Relaxed structures: P-3m1 MgI2(0001) on Fm-3m Rb2Se(111)

7 cells of MgI2(0001) on 4 of Rb2Se(111), with [1-540] along [10-1]; the film is strained by +2.8% and +2.8% in the plane and −1.6% along its normal. The learned potential PET-MAD placed the film on the substrate, for up to three pairs of terminations. DFT then relaxed up to 6 Å on each side of the interface, with the rest of the substrate held and the rest of the film rigid, and the same atoms of each slab alone.

The interface (42 I, 21 Mg, 32 Rb and 16 Se atoms), relaxed in r2SCAN+rVV10:
111
Lattice="11.3034 0 0 -5.6517 9.789 0 0 0 50.4" pbc="T T F"
Rb -0.002 3.27 7.059
Rb 5.649 3.27 7.059
Rb -2.828 8.164 7.059
Rb 2.823 8.164 7.059
Se -0.002 0.01 8.231
Se 5.649 0.01 8.231
Se -2.828 4.905 8.231
Se 2.823 4.905 8.231
Rb 2.827 1.638 9.438
Rb 8.478 1.638 9.438
Rb 0.001 6.532 9.438
Rb 5.653 6.532 9.438
Rb 0 0 11.733
Rb 5.652 0 11.733
Rb -2.826 4.894 11.733
Rb 2.826 4.894 11.733
Se 2.826 1.632 12.887
Se 8.477 1.632 12.887
Se 0 6.526 12.887
Se 5.652 6.526 12.887
Rb 0 3.263 14.041
Rb 5.652 3.263 14.041
Rb -2.826 8.158 14.041
Rb 2.826 8.158 14.041
Rb 2.826 1.632 16.348
Rb 8.477 1.632 16.348
Rb 0 6.526 16.348
Rb 5.652 6.526 16.348
Se 0 3.263 17.502
Se 5.652 3.263 17.502
Se -2.826 8.158 17.502
Se 2.826 8.158 17.502
Rb 0 0 18.655
Rb 5.652 0 18.655
Rb -2.826 4.894 18.655
Rb 2.826 4.894 18.655
Rb 5.656 3.261 20.947
Rb 0.012 3.234 20.96
Rb -2.844 8.171 20.96
Rb 2.854 8.174 20.964
Se 5.654 0.019 22.128
Se 2.846 4.892 22.125
Se 8.475 4.879 22.118
Se -5.641 9.784 22.164
Rb 0.001 6.527 23.034
Rb 2.834 1.641 23.277
Rb 8.488 1.634 23.27
Rb 5.669 6.507 23.272
I 6.615 0.929 26.59
I -0.641 2.339 26.56
I 3.391 3.73 26.579
I 7.425 5.13 26.576
I 4.179 7.928 26.576
I -3.065 9.31 26.57
I 0.162 6.526 26.663
Mg 0.159 0.001 28.175
Mg 4.194 1.411 28.219
Mg 8.226 2.793 28.216
Mg 0.977 4.176 28.237
Mg 5.016 5.59 28.221
Mg -2.283 6.987 28.243
Mg 1.782 8.407 28.253
I 9.058 0.469 29.846
I 1.766 1.851 29.842
I 6.611 7.472 29.846
I 5.813 3.264 29.858
I -1.464 4.649 29.855
I 2.595 6.054 29.858
I -0.656 8.869 29.859
I 6.62 0.932 33.367
I -0.646 2.331 33.367
I 3.391 3.729 33.367
I 7.428 5.128 33.367
I 0.161 6.526 33.367
I 4.198 7.925 33.367
I -3.068 9.323 33.367
Mg 0.162 0.001 34.995
Mg 4.199 1.399 34.995
Mg 8.235 2.798 34.995
Mg 0.969 4.196 34.995
Mg 5.006 5.595 34.995
Mg -2.261 6.993 34.995
Mg 1.776 8.392 34.995
I 9.041 0.467 36.622
I 1.775 1.866 36.622
I 5.812 3.264 36.622
I -1.455 4.662 36.622
I 2.582 6.061 36.622
I 6.619 7.459 36.622
I -0.647 8.858 36.622
I 6.614 0.929 40.139
I -0.653 2.328 40.139
I 3.384 3.726 40.139
I 7.421 5.124 40.139
I 0.155 6.523 40.139
I 4.191 7.921 40.139
I -3.075 9.32 40.139
Mg 4.192 1.395 41.761
Mg 8.229 2.793 41.761
Mg 0.963 4.192 41.761
Mg 5 5.59 41.761
Mg -2.267 6.989 41.761
Mg 1.77 8.387 41.761
Mg -5.497 9.786 41.761
I 9.036 0.464 43.377
I 1.77 1.863 43.377
I 5.807 3.261 43.377
I -1.46 4.66 43.377
I 2.577 6.058 43.377
I 6.614 7.457 43.377
I -0.652 8.855 43.377

The strained slab of P-3m1 MgI2(0001) alone (42 I and 21 Mg atoms), relaxed in r2SCAN+rVV10:
63
Lattice="11.3034 0 0 -5.6517 9.789 0 0 0 30.24" pbc="T T F"
I 6.632 0.931 6.742
I -0.635 2.33 6.742
I 3.402 3.728 6.742
I 7.439 5.126 6.742
I 0.173 6.525 6.742
I 4.21 7.923 6.742
I -3.057 9.322 6.742
Mg 4.21 1.397 8.358
Mg 8.247 2.796 8.358
Mg 0.981 4.194 8.358
Mg 5.018 5.593 8.358
Mg -2.249 6.991 8.358
Mg 1.788 8.389 8.358
Mg -5.478 9.788 8.358
I 9.054 0.463 9.984
I 1.788 1.862 9.984
I 5.824 3.26 9.984
I -1.442 4.658 9.984
I 2.595 6.057 9.984
I 6.632 7.455 9.984
I -0.635 8.854 9.984
I 6.632 0.932 13.488
I -0.634 2.331 13.488
I 3.403 3.729 13.488
I 7.44 5.128 13.488
I 0.173 6.526 13.488
I 4.21 7.924 13.488
I -3.056 9.323 13.488
Mg 0.174 0.001 15.115
Mg 4.211 1.399 15.115
Mg 8.248 2.798 15.115
Mg 0.981 4.196 15.115
Mg 5.018 5.594 15.115
Mg -2.248 6.993 15.115
Mg 1.789 8.391 15.115
I 9.054 0.467 16.742
I 1.787 1.865 16.742
I 5.824 3.264 16.742
I -1.442 4.662 16.742
I 2.594 6.061 16.742
I 6.631 7.459 16.742
I -0.635 8.858 16.742
I 6.626 0.929 20.26
I -0.641 2.327 20.26
I 3.396 3.726 20.26
I 7.433 5.124 20.26
I 0.167 6.523 20.26
I 4.204 7.921 20.26
I -3.063 9.319 20.26
Mg 4.204 1.395 21.882
Mg 8.241 2.793 21.882
Mg 0.975 4.192 21.882
Mg 5.012 5.59 21.882
Mg -2.255 6.989 21.882
Mg 1.782 8.387 21.882
Mg -5.484 9.785 21.882
I 9.049 0.464 23.498
I 1.782 1.863 23.498
I 5.819 3.261 23.498
I -1.447 4.659 23.498
I 2.59 6.058 23.498
I 6.627 7.456 23.498
I -0.64 8.855 23.498
